Relaxed structures: NiPtSb2

In NiPtSb2, a fraction x of the Ni atoms was replaced by Pd. Every composition used one cell of 12 atoms with 3 of these sites, and the atoms and the lattice relaxed.

NiPtSb2 (P-3m1), relaxed in r2SCAN+rVV10 (our DFT code):
{"group": "P-3m1", "cell": {"a": 4.051, "c": 5.275}, "sites": [["Ni", "1a", 0, 0, 0], ["Pt", "1b", 0, 0, 0.5], ["Sb", "2d", "1/3", "2/3", 0.231]]}

NiPtSb2 (P-3m1), relaxed in OFR2 (VASP):
{"group": "P-3m1", "cell": {"a": 4.054, "c": 5.265}, "sites": [["Ni", "1a", 0, 0, 0], ["Pt", "1b", 0, 0, 0.5], ["Sb", "2d", "1/3", "2/3", 0.2317]]}

NiPtSb2 (P-3m1), relaxed in HISS (our DFT code):
{"group": "P-3m1", "cell": {"a": 3.989, "c": 5.34}, "sites": [["Ni", "1a", 0, 0, 0], ["Pt", "1b", 0, 0, 0.5], ["Sb", "2d", "1/3", "2/3", 0.2316]]}

Ni2PdPt3Sb6 (R-3), relaxed in PBEsol (our DFT code):
{"group": "R-3", "cell": {"a": 7.082, "c": 15.995}, "sites": [["Ni", "6c", 0, 0, 0.3345], ["Pd", "3a", 0, 0, 0], ["Pt", "3b", 0, 0, 0.5], ["Pt", "6c", 0, 0, 0.1698], ["Sb", "18f", 0.0001, 0.6599, 0.0795]]}

Ni2PdPt3Sb6 (R-3), relaxed in LDA (VASP):
{"group": "R-3", "cell": {"a": 7.039, "c": 15.91}, "sites": [["Ni", "6c", 0, 0, 0.3345], ["Pd", "3a", 0, 0, 0], ["Pt", "3b", 0, 0, 0.5], ["Pt", "6c", 0, 0, 0.1698], ["Sb", "18f", 0.0001, 0.6597, 0.0792]]}

Ni2PdPt3Sb6 (R-3), relaxed in r2SCAN+rVV10 (our DFT code):
{"group": "R-3", "cell": {"a": 7.073, "c": 16.101}, "sites": [["Ni", "6c", 0, 0, 0.3345], ["Pd", "3a", 0, 0, 0], ["Pt", "3b", 0, 0, 0.5], ["Pt", "6c", 0, 0, 0.1697], ["Sb", "18f", 0, 0.6596, 0.0796]]}

Ni2PdPt3Sb6 (R-3), relaxed in OFR2 (VASP):
{"group": "R-3", "cell": {"a": 7.076, "c": 16.062}, "sites": [["Ni", "6c", 0, 0, 0.3345], ["Pd", "3a", 0, 0, 0], ["Pt", "3b", 0, 0, 0.5], ["Pt", "6c", 0, 0, 0.1698], ["Sb", "18f", 0, 0.6599, 0.0796]]}

Ni2PdPt3Sb6 (R-3), relaxed in HISS (our DFT code):
{"group": "R-3", "cell": {"a": 6.975, "c": 16.295}, "sites": [["Ni", "6c", 0, 0, 0.3338], ["Pd", "3a", 0, 0, 0], ["Pt", "3b", 0, 0, 0.5], ["Pt", "6c", 0, 0, 0.1684], ["Sb", "18f", 0.0002, 0.3414, 0.9199]]}

Ni2PdPt3Sb6 (R-3), relaxed in HSE06 (our DFT code):
{"group": "R-3", "cell": {"a": 7.012, "c": 16.335}, "sites": [["Ni", "6c", 0, 0, 0.3339], ["Pd", "3a", 0, 0, 0], ["Pt", "3b", 0, 0, 0.5], ["Pt", "6c", 0, 0, 0.1686], ["Sb", "18f", 0.0002, 0.341, 0.92]]}

NiPd2Pt3Sb6 (R-3), relaxed in PBEsol (our DFT code):
{"group": "R-3", "cell": {"a": 7.121, "c": 16.281}, "sites": [["Ni", "3a", 0, 0, 0], ["Pd", "6c", 0, 0, 0.3321], ["Pt", "3b", 0, 0, 0.5], ["Pt", "6c", 0, 0, 0.1639], ["Sb", "18f", 0.0007, 0.6729, 0.0822]]}

NiPd2Pt3Sb6 (R-3), relaxed in r2SCAN+rVV10 (our DFT code):
{"group": "R-3", "cell": {"a": 7.108, "c": 16.432}, "sites": [["Ni", "3a", 0, 0, 0], ["Pd", "6c", 0, 0, 0.3322], ["Pt", "3b", 0, 0, 0.5], ["Pt", "6c", 0, 0, 0.1643], ["Sb", "18f", 0.0007, 0.6732, 0.0826]]}

PdPtSb2 (P-3m1), relaxed in LDA (VASP):
{"group": "P-3m1", "cell": {"a": 4.104, "c": 5.498}, "sites": [["Pd", "1a", 0, 0, 0], ["Pt", "1b", 0, 0, 0.5], ["Sb", "2d", "1/3", "2/3", 0.2542]]}

PdPtSb2 (P-3m1), relaxed in r2SCAN+rVV10 (our DFT code):
{"group": "P-3m1", "cell": {"a": 4.111, "c": 5.608}, "sites": [["Pd", "1a", 0, 0, 0], ["Pt", "1b", 0, 0, 0.5], ["Sb", "2d", "1/3", "2/3", 0.2576]]}

PdPtSb2 (P-3m1), relaxed in OFR2 (VASP):
{"group": "P-3m1", "cell": {"a": 4.116, "c": 5.573}, "sites": [["Pd", "1a", 0, 0, 0], ["Pt", "1b", 0, 0, 0.5], ["Sb", "2d", "1/3", "2/3", 0.7438]]}
